Relaxed surfaces of NaMgCaZrCo3Si3 (P4/nmm)

Miller indices refer to the conventional cell with roughly a = 3.8 Å, c = 25.1 Å. A slab's termination, or an adsorbate's site, needn't be the most stable one. Unless it was free, the lattice is the bulk crystal's, which may come from another functional.

A (001) slab (2 Ca, 6 Co, 2 Mg, 2 Na, 6 Si and 2 Zr atoms), relaxed in r2SCAN+rVV10:
20
Lattice="3.7577 0 0 0 3.7577 0 0 0 37.8593" pbc="T T F"
Na 2.818 2.818 7.487
Mg 0.939 0.939 9.541
Ca 2.818 2.818 11.731
Si 0.939 0.939 12.988
Co 2.818 0.939 14.19
Co 0.939 2.818 14.19
Si 2.818 2.818 15.376
Zr 0.939 0.939 16.566
Si 2.818 2.818 17.726
Co 2.818 0.939 18.93
Co 0.939 2.818 18.93
Si 0.939 0.939 20.133
Zr 2.818 2.818 21.294
Si 0.939 0.939 22.484
Co 2.818 0.939 23.669
Co 0.939 2.818 23.669
Si 2.818 2.818 24.871
Ca 0.939 0.939 26.128
Mg 2.818 2.818 28.318
Na 0.939 0.939 30.372

A (113) slab (10 Ca, 30 Co, 10 Mg, 10 Na, 30 Si and 10 Zr atoms), relaxed in r2SCAN+rVV10 with the first 44 atoms held:
100
Lattice="5.3142 0 0 2.6571 26.5703 0 0 0 29.1963" pbc="T T F"
Si 2.657 13.488 11.863
Co 1.329 9.698 12.063
Co 3.986 9.698 12.063
Si 2.657 5.908 12.264
Na 2.657 24.179 12.44
Zr 5.314 7.046 12.622
Si 5.314 15.767 12.579
Si 2.657 8.151 12.97
Ca 2.657 16.973 12.959
Mg 5.314 26.129 13.053
Co 1.329 4.382 13.177
Co 3.986 4.382 13.177
Co 3.986 14.217 13.485
Co 6.643 14.217 13.485
Mg 5.314 19.04 13.609
Ca 5.314 1.626 13.703
Si 5.314 10.448 13.692
Zr 2.657 11.553 14.039
Si 2.657 2.832 14.082
Na 2.657 20.99 14.222
Si 5.314 12.69 14.397
Co 1.329 8.901 14.598
Co 3.986 8.901 14.598
Si 5.314 5.111 14.799
Na 5.314 23.382 14.974
Si 2.657 14.97 15.114
Zr 2.657 6.249 15.157
Si 5.314 7.354 15.504
Ca 5.314 16.176 15.493
Mg 2.657 25.332 15.588
Co 1.329 3.584 15.712
Co 3.986 3.584 15.712
Co 3.986 13.42 16.019
Co 6.643 13.42 16.019
Mg 2.657 18.243 16.143
Ca 2.657 0.829 16.238
Si 2.657 9.651 16.227
Si 5.314 2.035 16.617
Zr 5.314 10.756 16.574
Na 5.314 20.193 16.757
Si 2.657 11.893 16.932
Co 1.329 8.104 17.133
Co 3.986 8.104 17.133
Si 2.657 4.314 17.334
Si 5.314 17.12 7.383
Ca 2.657 18.279 7.446
Co 3.942 15.753 8.422
Co 6.686 15.753 8.422
Si 5.314 11.977 8.611
Mg 5.314 20.316 8.575
Na 2.657 22.515 8.835
Zr 2.657 13.158 9.133
Si 5.314 14.245 9.254
Co 1.357 10.546 9.601
Co 3.957 10.546 9.601
Si 5.314 6.743 9.662
Na 5.314 25.066 9.748
Si 2.657 16.54 10.009
Zr 2.657 7.977 10.236
Si 5.314 8.978 10.345
Ca 5.314 17.642 10.331
Mg 5.314 0.368 10.74
Co 1.305 5.328 10.687
Co 4.009 5.328 10.687
Mg 2.657 19.717 10.748
Co 4.003 14.979 10.941
Co 6.626 14.979 10.941
Ca 2.657 2.676 10.952
Si 2.657 11.253 11.193
Si 5.314 3.714 11.472
Zr 5.314 12.321 11.511
Na 5.314 21.767 11.575
Na 2.657 22.605 17.621
Zr 5.314 5.481 17.685
Si 5.314 14.087 17.725
Si 2.657 6.549 18.003
Ca 2.657 15.125 18.244
Co 1.311 2.823 18.255
Co 4.003 2.823 18.255
Mg 5.314 24.655 18.448
Co 1.305 12.473 18.509
Co 4.009 12.473 18.509
Mg 5.314 17.434 18.457
Ca 5.314 0.16 18.866
Si 5.314 8.824 18.852
Zr 2.657 9.825 18.961
Si 2.657 1.262 19.188
Na 2.657 19.306 19.448
Si 5.314 11.059 19.534
Co 1.357 7.256 19.596
Co 3.957 7.256 19.596
Si 5.314 3.556 19.943
Zr 2.657 4.644 20.063
Na 5.314 21.857 20.361
Si 5.314 5.825 20.586
Mg 2.657 24.056 20.622
Co 1.372 2.049 20.775
Co 3.942 2.049 20.775
Si 5.314 0.682 21.814
Ca 5.314 26.093 21.751

A (102) slab (6 Ca, 18 Co, 6 Mg, 6 Na, 18 Si and 6 Zr atoms), relaxed in r2SCAN+rVV10 with the first 24 atoms held:
60
Lattice="3.7577 0 0 0 26.4371 0 0 0 27.406" pbc="T T F"
Co 0.939 5.739 11.456
Zr 0.939 13.08 11.673
Zr 2.818 8.016 12.131
Co 2.818 15.357 12.348
Na 2.818 22.298 12.446
Ca 0.939 2.836 12.555
Si 0.939 16.514 12.691
Co 0.939 10.281 12.802
Si 2.818 11.435 13.145
Co 2.818 5.205 13.257
Si 0.939 6.339 13.593
Mg 2.818 0.225 13.74
Mg 0.939 19.803 13.666
Si 2.818 13.689 13.813
Co 0.939 14.823 14.149
Si 0.939 8.592 14.261
Co 2.818 9.747 14.604
Si 2.818 3.514 14.715
Ca 2.818 17.192 14.852
Na 0.939 24.167 14.96
Co 0.939 4.671 15.058
Zr 0.939 12.012 15.275
Zr 2.818 6.948 15.734
Co 2.818 14.289 15.95
Si 2.818 6.649 7.239
Na 0.939 0.226 7.707
Co 0.939 7.304 7.974
Ca 0.939 4.456 8.567
Zr 2.818 9.162 8.648
Na 2.818 23.244 8.812
Co 0.939 11.292 9.316
Si 2.818 12.414 9.399
Co 2.818 6.388 9.634
Mg 2.818 1.765 10
Si 0.939 7.438 10.108
Si 2.818 14.732 10.103
Mg 0.939 20.744 10.381
Si 0.939 9.674 10.732
Co 0.939 15.666 10.668
Ca 2.818 17.84 10.687
Si 2.818 4.598 11.015
Co 2.818 10.83 11.041
Na 0.939 25.442 11.17
Na 2.818 21.011 16.293
Co 0.939 9.199 16.366
Si 0.939 15.43 16.39
Co 2.818 4.374 16.736
Si 2.818 10.354 16.671
Ca 0.939 2.24 16.769
Mg 2.818 25.781 16.981
Si 0.939 5.307 17.306
Si 2.818 12.588 17.295
Mg 0.939 18.242 17.414
Co 0.939 13.637 17.771
Si 0.939 7.622 18.016
Co 2.818 8.741 18.092
Zr 0.939 10.86 18.762
Ca 2.818 15.543 18.834
Co 2.818 12.711 19.43
Si 0.939 13.367 20.172

A (102) slab (10 Ca, 30 Co, 10 Mg, 10 Na, 30 Si and 10 Zr atoms), relaxed in r2SCAN+rVV10 with the first 24 atoms held:
100
Lattice="3.7577 0 0 0 26.4371 0 0 0 34.6113" pbc="T T F"
Co 0.939 4.671 15.058
Zr 0.939 12.012 15.275
Zr 2.818 6.948 15.734
Co 2.818 14.289 15.95
Na 2.818 21.229 16.049
Ca 0.939 1.768 16.157
Si 0.939 15.446 16.293
Co 0.939 9.213 16.405
Si 2.818 10.367 16.747
Co 2.818 4.137 16.86
Si 0.939 5.271 17.196
Mg 0.939 18.735 17.269
Mg 2.818 25.593 17.343
Si 2.818 12.621 17.416
Co 0.939 13.755 17.752
Si 0.939 7.524 17.864
Co 2.818 8.679 18.206
Si 2.818 2.446 18.318
Ca 2.818 16.124 18.454
Na 0.939 23.099 18.563
Co 0.939 3.602 18.661
Zr 0.939 10.943 18.878
Zr 2.818 5.88 19.336
Co 2.818 13.221 19.553
Si 2.818 6.789 7.264
Na 0.939 0.308 7.614
Co 0.939 7.451 8.016
Ca 0.939 4.568 8.481
Zr 2.818 9.313 8.662
Na 2.818 23.315 8.748
Si 2.818 12.309 9.317
Co 0.939 11.229 9.374
Co 2.818 6.464 9.641
Mg 2.818 1.852 9.889
Si 2.818 14.651 10.014
Si 0.939 7.481 10.154
Mg 0.939 20.753 10.192
Ca 2.818 17.691 10.407
Co 0.939 15.557 10.617
Si 2.818 4.615 10.941
Si 0.939 9.687 10.853
Co 2.818 10.837 11.123
Na 0.939 25.558 11.103
Co 0.939 5.726 11.428
Zr 0.939 12.997 11.585
Zr 2.818 8.053 12.199
Co 2.818 15.294 12.277
Na 2.818 22.424 12.442
Ca 0.939 2.892 12.502
Si 0.939 16.53 12.591
Co 0.939 10.316 12.93
Mg 0.939 19.484 13.029
Co 2.818 5.171 13.19
Si 2.818 11.457 13.227
Si 0.939 6.311 13.576
Mg 2.818 0.286 13.704
Si 2.818 13.719 13.815
Co 0.939 14.853 14.123
Si 0.939 8.566 14.291
Co 2.818 9.73 14.643
Si 2.818 3.517 14.701
Ca 2.818 17.184 14.782
Na 0.939 24.26 14.932
Na 2.818 20.057 19.667
Ca 0.939 0.71 19.823
Si 0.939 14.376 19.913
Co 0.939 8.158 19.968
Si 2.818 9.325 20.32
Co 2.818 3.037 20.486
Si 0.939 4.17 20.797
Mg 0.939 17.609 20.928
Si 2.818 11.577 21.034
Si 0.939 6.43 21.383
Co 0.939 12.718 21.424
Mg 2.818 24.81 21.456
Co 2.818 7.571 21.678
Si 2.818 1.359 22.016
Ca 2.818 15.003 22.134
Na 0.939 21.877 22.097
Co 0.939 2.592 22.331
Zr 0.939 9.832 22.411
Zr 2.818 4.887 23.024
Co 2.818 12.151 23.183
Co 0.939 7.047 23.486
Na 2.818 18.758 23.568
Si 0.939 13.262 23.676
Si 2.818 8.194 23.755
Co 2.818 2.322 23.993
Ca 0.939 0.193 24.179
Mg 2.818 23.581 24.308
Si 2.818 10.396 24.456
Si 0.939 3.231 24.596
Mg 0.939 16.004 24.748
Co 0.939 11.407 24.971
Co 2.818 6.655 25.234
Si 0.939 5.573 25.292
Zr 0.939 8.55 25.955
Ca 2.818 13.278 26.131
Co 2.818 10.416 26.594
Si 0.939 11.075 27.351

A (101) slab (6 Ca, 18 Co, 6 Mg, 6 Na, 18 Si and 6 Zr atoms), relaxed in r2SCAN+rVV10 with the first 20 atoms held:
60
Lattice="3.7577 0 0 0 25.6234 0 0 0 25.8337" pbc="T T F"
Si 2.818 15.088 11.227
Co 0.939 16.258 11.401
Ca 0.939 4.166 11.507
Ca 2.818 18.702 11.763
Co 2.818 6.61 11.87
Si 0.939 7.78 12.043
Si 0.939 10.105 12.388
Na 2.818 22.868 12.38
Co 2.818 11.296 12.564
Zr 0.939 13.633 12.911
Mg 2.818 1.747 13.048
Co 2.818 15.983 13.259
Si 0.939 17.176 13.436
Si 2.818 5.141 13.551
Co 0.939 6.334 13.728
Mg 0.939 20.57 13.939
Zr 2.818 8.684 14.076
Co 0.939 11.021 14.423
Si 2.818 12.212 14.599
Na 0.939 25.072 14.607
Ca 2.818 18.26 7.265
Ca 0.939 5.623 7.365
Si 2.818 15.165 7.541
Co 0.939 16.251 7.833
Si 0.939 8.513 8.217
Co 2.818 7.426 8.371
Si 0.939 10.961 8.533
Na 2.818 23.12 8.493
Mg 2.818 2.953 8.91
Co 2.818 11.997 8.945
Zr 0.939 14.04 9.274
Co 2.818 16.426 9.52
Si 0.939 17.654 9.594
Mg 0.939 20.552 9.579
Si 2.818 5.735 9.783
Co 0.939 6.989 10.001
Zr 2.818 9.419 10.258
Na 0.939 0.375 10.505
Co 0.939 11.586 10.738
Si 2.818 12.762 10.966
Si 2.818 14.534 14.879
Co 0.939 15.671 15.155
Ca 0.939 3.839 15.58
Co 2.818 6.129 15.608
Si 0.939 7.326 15.65
Ca 2.818 17.85 15.714
Si 0.939 9.642 16.162
Co 2.818 10.82 16.284
Zr 0.939 13.088 16.548
Na 2.818 21.605 16.737
Co 2.818 15.029 16.989
Co 0.939 6.192 17.474
Si 0.939 15.992 17.462
Zr 2.818 8.076 17.591
Si 2.818 5.198 17.811
Co 0.939 10.837 18.039
Na 0.939 25.31 18.066
Mg 2.818 2.534 18.316
Si 2.818 11.972 18.28
Mg 0.939 18.613 18.42

A (103) slab (6 Ca, 18 Co, 6 Mg, 6 Na, 18 Si and 6 Zr atoms), relaxed in r2SCAN+rVV10 with the first 22 atoms held:
60
Lattice="3.7577 0 0 0 27.7402 0 0 0 25.0011" pbc="T T F"
Si 0.939 16.629 10.624
Si 2.818 3.476 10.943
Na 2.818 22.395 11.133
Si 0.939 8.571 11.153
Co 0.939 4.579 11.434
Si 2.818 13.682 11.37
Co 2.818 9.671 11.642
Co 0.939 14.763 11.851
Mg 0.939 19.764 12.019
Ca 0.939 1.557 12.146
Zr 2.818 6.749 12.399
Zr 0.939 11.829 12.602
Ca 2.818 17.021 12.855
Mg 2.818 26.554 12.983
Co 2.818 3.815 13.15
Co 0.939 8.907 13.359
Si 0.939 4.896 13.631
Co 2.818 13.999 13.567
Si 2.818 10.007 13.848
Na 0.939 23.923 13.868
Si 0.939 15.102 14.058
Si 2.818 1.949 14.377
Si 2.818 5.905 7.395
Si 0.939 10.221 7.679
Na 2.818 23.367 7.769
Si 2.818 14.788 7.915
Co 0.939 6.605 8.123
Co 2.818 11.14 8.29
Ca 2.818 17.817 8.432
Ca 0.939 3.632 8.489
Co 0.939 15.703 8.555
Zr 2.818 8.438 8.98
Mg 0.939 20.735 9.017
Zr 0.939 13.155 9.195
Mg 2.818 0.743 9.522
Co 2.818 5.432 9.69
Co 0.939 10.417 9.957
Co 2.818 15.475 10.152
Na 0.939 25.663 10.249
Si 0.939 6.436 10.271
Si 2.818 11.503 10.457
Si 0.939 7.075 14.544
Si 2.818 12.142 14.73
Co 0.939 3.103 14.849
Na 2.818 20.655 14.753
Co 2.818 8.161 15.044
Co 0.939 13.146 15.311
Mg 0.939 17.835 15.479
Zr 2.818 5.423 15.806
Zr 0.939 10.14 16.021
Mg 2.818 25.584 15.984
Co 2.818 2.875 16.446
Ca 2.818 14.946 16.512
Ca 0.939 0.761 16.569
Co 0.939 7.438 16.712
Co 2.818 11.973 16.878
Si 0.939 3.79 17.087
Na 0.939 22.951 17.232
Si 2.818 8.357 17.322
Si 0.939 12.673 17.606

A (100) slab (6 Ca, 18 Co, 6 Mg, 6 Na, 18 Si and 6 Zr atoms), relaxed in r2SCAN+rVV10 with the first 20 atoms held:
60
Lattice="3.7577 0 0 0 25.3464 0 0 0 24.4142" pbc="T T F"
Mg 0.939 3.298 11.268
Si 0.939 6.729 11.268
Co 2.818 7.936 11.268
Zr 0.939 10.311 11.268
Co 2.818 12.673 11.268
Si 0.939 13.877 11.268
Si 0.939 16.228 11.268
Co 2.818 17.411 11.268
Ca 0.939 19.882 11.268
Na 0.939 24.093 11.268
Na 2.818 1.254 13.147
Ca 2.818 5.465 13.147
Co 0.939 7.936 13.147
Si 2.818 9.118 13.147
Si 2.818 11.469 13.147
Co 0.939 12.673 13.147
Zr 2.818 15.035 13.147
Co 0.939 17.411 13.147
Si 2.818 18.617 13.147
Mg 2.818 22.048 13.147
Mg 0.939 4.642 6.512
Ca 0.939 19.171 7.026
Si 0.939 7.385 7.061
Si 0.939 13.672 7.358
Si 0.939 16.125 7.394
Na 0.939 23.827 7.439
Co 2.818 8.326 7.521
Zr 0.939 10.3 7.645
Co 2.818 12.589 7.615
Co 2.818 17.187 7.688
Na 2.818 2.016 8.573
Ca 2.818 5.756 9.108
Mg 2.818 21.578 9.065
Zr 2.818 14.934 9.307
Co 0.939 7.987 9.371
Co 0.939 12.672 9.421
Co 0.939 17.353 9.378
Si 2.818 18.625 9.355
Si 2.818 9.151 9.494
Si 2.818 11.476 9.453
Si 0.939 16.195 14.92
Co 2.818 7.993 15.037
Co 2.818 12.674 14.993
Si 0.939 13.871 14.961
Co 2.818 17.359 15.043
Si 0.939 6.721 15.059
Zr 0.939 10.413 15.107
Mg 0.939 3.769 15.349
Ca 0.939 19.591 15.306
Na 0.939 23.33 15.841
Co 0.939 8.16 16.726
Co 0.939 12.757 16.799
Zr 2.818 15.047 16.769
Co 0.939 17.021 16.893
Na 2.818 1.519 16.975
Si 2.818 9.222 17.02
Si 2.818 11.675 17.056
Ca 2.818 6.176 17.388
Si 2.818 17.961 17.354
Mg 2.818 20.704 17.902

A (112) slab (8 Ca, 24 Co, 8 Mg, 8 Na, 24 Si and 8 Zr atoms), relaxed in r2SCAN+rVV10 with the first 30 atoms held:
80
Lattice="5.3142 0 0 0 25.8975 0 0 0 25.5833" pbc="T T F"
Zr 2.657 8.729 11.007
Si 0 9.862 11.244
Co 1.329 15.95 11.163
Co 3.986 15.95 11.163
Na 0 22.762 11.234
Si 2.657 12.219 11.738
Na 2.657 25.216 11.749
Co 1.329 6.131 11.819
Co 3.986 6.131 11.819
Zr 0 13.352 11.976
Mg 0 1.32 12.168
Si 2.657 14.519 12.221
Ca 2.657 3.44 12.613
Si 0 16.858 12.711
Co 1.329 10.768 12.792
Co 3.986 10.768 12.792
Si 0 4.678 12.872
Ca 2.657 18.095 12.971
Si 2.657 7.016 13.362
Mg 0 20.216 13.415
Zr 0 8.183 13.607
Si 2.657 9.317 13.845
Co 1.329 15.405 13.764
Co 3.986 15.405 13.764
Na 2.657 22.217 13.835
Si 0 11.674 14.339
Na 0 24.671 14.349
Co 1.329 5.586 14.42
Co 3.986 5.586 14.42
Zr 2.657 12.807 14.577
Si 0 17.701 7.395
Ca 2.657 18.918 7.385
Si 2.657 8.174 8.08
Mg 0 21.118 8.359
Na 2.657 23.275 8.378
Zr 0 9.195 8.64
Co 1.386 16.478 8.583
Co 3.928 16.478 8.583
Si 2.657 10.397 8.656
Na 0 25.829 8.993
Si 0 12.785 9.143
Co 1.372 6.853 9.263
Co 3.942 6.853 9.263
Zr 2.657 13.953 9.531
Si 0 15.068 9.565
Ca 0 4.252 9.747
Mg 2.657 1.914 9.758
Si 2.657 17.43 10.091
Si 2.657 5.274 10.204
Co 1.329 11.321 10.151
Co 3.985 11.321 10.151
Ca 0 18.523 10.283
Mg 2.657 20.638 10.553
Si 0 7.557 10.812
Si 0 13.965 14.792
Mg 2.657 0.89 15.04
Ca 0 3.01 15.309
Co 1.33 10.223 15.364
Co 3.984 10.223 15.364
Si 2.657 16.217 15.397
Si 2.657 4.107 15.493
Ca 0 17.301 15.814
Mg 2.657 19.658 15.824
Si 0 6.451 15.998
Zr 2.657 7.724 16.172
Co 1.348 14.687 16.328
Co 3.966 14.687 16.328
Si 0 8.742 16.444
Na 0 21.628 16.594
Co 1.396 5.079 16.998
Co 3.918 5.079 16.998
Si 2.657 11.157 16.96
Zr 0 12.12 17.031
Mg 0 0.403 17.221
Na 2.657 24.151 17.216
Si 2.657 13.405 17.513
Co 1.329 9.705 17.855
Co 3.985 9.705 17.855
Ca 2.657 2.634 18.196
Si 0 3.878 18.191

A (102) slab (6 Ca, 18 Co, 6 Mg, 6 Na, 18 Si and 6 Zr atoms), relaxed in r2SCAN+rVV10 with the first 24 atoms held:
60
Lattice="3.7577 0 0 0 26.4371 0 0 0 25.7541" pbc="T T F"
Si 0.939 7.407 10.966
Mg 0.939 20.872 11.039
Mg 2.818 1.293 11.113
Si 2.818 14.757 11.186
Co 0.939 15.891 11.522
Si 0.939 9.661 11.634
Co 2.818 10.815 11.976
Si 2.818 4.582 12.088
Ca 2.818 18.26 12.224
Na 0.939 25.235 12.333
Co 0.939 5.739 12.431
Zr 0.939 13.08 12.648
Zr 2.818 8.016 13.106
Co 2.818 15.357 13.323
Na 2.818 22.298 13.421
Ca 0.939 2.836 13.53
Si 0.939 16.514 13.666
Co 0.939 10.281 13.778
Si 2.818 11.435 14.12
Co 2.818 5.205 14.232
Si 0.939 6.339 14.569
Mg 0.939 19.803 14.641
Mg 2.818 0.225 14.715
Si 2.818 13.689 14.788
Mg 2.818 3.941 6.929
Si 2.818 15.438 7.592
Ca 2.818 18.629 7.925
Si 0.939 10.772 7.992
Co 0.939 16.499 8.005
Na 0.939 0.953 8.241
Si 2.818 6.376 8.231
Co 2.818 11.788 8.451
Co 0.939 7.238 8.834
Zr 0.939 14.011 9.111
Zr 2.818 9.197 9.496
Ca 0.939 4.276 9.73
Co 2.818 16.36 9.715
Na 2.818 23.528 9.662
Si 0.939 17.557 9.982
Co 0.939 11.33 10.204
Si 2.818 12.477 10.541
Co 2.818 6.33 10.578
Si 0.939 8.619 15.213
Co 0.939 14.766 15.176
Co 2.818 9.766 15.551
Si 2.818 3.539 15.772
Co 0.939 4.736 16.039
Ca 2.818 16.82 16.025
Na 0.939 24.005 16.092
Zr 0.939 11.899 16.258
Zr 2.818 7.085 16.643
Co 2.818 13.858 16.92
Co 0.939 9.308 17.303
Si 0.939 14.72 17.523
Na 2.818 20.143 17.513
Co 2.818 4.597 17.749
Ca 0.939 2.467 17.829
Si 2.818 10.324 17.762
Si 0.939 5.658 18.162
Mg 0.939 17.155 18.825

A (112) slab (8 Ca, 24 Co, 8 Mg, 8 Na, 24 Si and 8 Zr atoms), relaxed in r2SCAN+rVV10 with the first 33 atoms held:
80
Lattice="5.3142 0 0 0 25.8975 0 0 0 27.1311" pbc="T T F"
Si 2.657 12.219 11.738
Na 2.657 25.216 11.749
Co 1.329 6.131 11.819
Co 3.986 6.131 11.819
Zr 0 13.352 11.976
Mg 0 1.32 12.168
Si 2.657 14.519 12.221
Ca 2.657 3.44 12.613
Si 0 16.858 12.711
Co 1.329 10.768 12.792
Co 3.986 10.768 12.792
Si 0 4.678 12.872
Ca 2.657 18.095 12.971
Si 2.657 7.016 13.362
Mg 0 20.216 13.415
Zr 0 8.183 13.607
Si 2.657 9.317 13.845
Co 1.329 15.405 13.764
Co 3.986 15.405 13.764
Na 2.657 22.217 13.835
Si 0 11.674 14.339
Na 0 24.671 14.349
Co 1.329 5.586 14.42
Co 3.986 5.586 14.42
Zr 2.657 12.807 14.577
Mg 2.657 0.774 14.769
Si 0 13.974 14.821
Ca 0 2.895 15.213
Si 2.657 16.313 15.312
Co 1.329 10.223 15.392
Co 3.986 10.223 15.392
Si 2.657 4.132 15.473
Ca 0 17.55 15.571
Si 0 17.696 7.406
Ca 2.657 18.874 7.37
Mg 0 21.032 8.276
Na 2.657 23.238 8.326
Co 1.375 16.444 8.577
Co 3.939 16.444 8.577
Na 0 25.872 8.938
Si 0 12.697 9.126
Zr 2.657 13.922 9.525
Si 0 15.021 9.546
Mg 2.657 1.902 9.724
Ca 0 4.271 9.832
Si 2.657 17.385 10.084
Co 1.354 11.36 10.241
Co 3.96 11.36 10.241
Si 2.657 5.333 10.268
Ca 0 18.505 10.283
Mg 2.657 20.619 10.525
Si 0 7.586 10.82
Si 0 9.871 11.146
Na 0 22.759 11.112
Zr 2.657 8.855 11.151
Co 1.314 15.915 11.155
Co 4 15.915 11.155
Mg 2.657 19.733 15.782
Si 0 6.48 15.933
Zr 2.657 7.687 16.197
Co 1.351 14.778 16.3
Co 3.963 14.778 16.3
Si 0 8.769 16.408
Na 0 21.642 16.611
Co 1.337 5.069 17.009
Co 3.977 5.069 17.009
Si 2.657 11.135 17.023
Zr 0 12.158 17.028
Mg 0 0.387 17.24
Na 2.657 24.177 17.167
Si 2.657 13.449 17.443
Co 1.287 9.656 17.923
Co 4.027 9.656 17.923
Si 0 3.622 18.117
Ca 2.657 2.544 18.16
Si 2.657 6.071 18.545
Zr 0 7.071 18.654
Si 2.657 8.356 19.062
Co 1.224 4.781 19.537
Co 4.09 4.781 19.537

A (112) slab (8 Ca, 24 Co, 8 Mg, 8 Na, 24 Si and 8 Zr atoms), relaxed in r2SCAN+rVV10 with the first 30 atoms held:
80
Lattice="5.3142 0 0 0 25.8975 0 0 0 24.928" pbc="T T F"
Mg 0 1.32 10.54
Si 2.657 14.519 10.593
Ca 2.657 3.44 10.985
Si 0 16.858 11.083
Si 0 4.678 11.244
Co 1.329 10.768 11.164
Co 3.986 10.768 11.164
Ca 2.657 18.095 11.343
Si 2.657 7.016 11.735
Mg 0 20.216 11.787
Zr 0 8.183 11.979
Co 1.329 15.405 12.136
Co 3.986 15.405 12.136
Si 2.657 9.317 12.217
Na 2.657 22.217 12.207
Si 0 11.674 12.711
Na 0 24.671 12.721
Co 1.329 5.586 12.792
Co 3.986 5.586 12.792
Zr 2.657 12.807 12.949
Mg 2.657 0.774 13.141
Si 0 13.974 13.193
Ca 0 2.895 13.585
Si 2.657 16.313 13.684
Si 2.657 4.132 13.845
Co 1.329 10.223 13.764
Co 3.986 10.223 13.764
Ca 0 17.55 13.943
Si 0 6.471 14.335
Mg 2.657 19.671 14.388
Na 0 0.211 7.281
Si 0 12.7 7.492
Co 1.457 6.864 7.765
Co 3.858 6.864 7.765
Zr 2.657 13.805 7.98
Si 0 14.936 8.048
Mg 2.657 2.109 8.075
Ca 0 4.318 8.108
Si 2.657 17.346 8.423
Ca 0 18.463 8.474
Si 2.657 5.213 8.607
Co 1.358 11.374 8.618
Co 3.956 11.374 8.618
Si 0 7.614 9.177
Mg 2.657 20.648 9.325
Zr 2.657 8.783 9.406
Na 0 22.712 9.386
Co 1.331 15.952 9.483
Co 3.983 15.952 9.483
Si 0 9.912 9.559
Na 2.657 25.181 9.971
Co 1.331 6.132 10.197
Co 3.983 6.132 10.197
Si 2.657 12.215 10.163
Zr 0 13.33 10.398
Zr 2.657 7.66 14.53
Co 1.326 14.859 14.731
Co 3.988 14.859 14.731
Si 0 8.775 14.765
Na 0 21.707 14.957
Co 1.326 5.038 15.445
Co 3.988 5.038 15.445
Si 2.657 11.078 15.369
Zr 0 12.208 15.522
Na 2.657 24.176 15.542
Mg 0 0.342 15.603
Si 2.657 13.376 15.751
Co 1.299 9.616 16.31
Co 4.015 9.616 16.31
Si 0 15.777 16.321
Ca 2.657 2.527 16.454
Si 0 3.645 16.505
Ca 2.657 16.672 16.82
Si 2.657 6.054 16.88
Zr 0 7.186 16.948
Mg 0 18.882 16.853
Co 1.201 14.127 17.163
Co 4.114 14.127 17.163
Si 2.657 8.29 17.436
Na 2.657 20.78 17.647
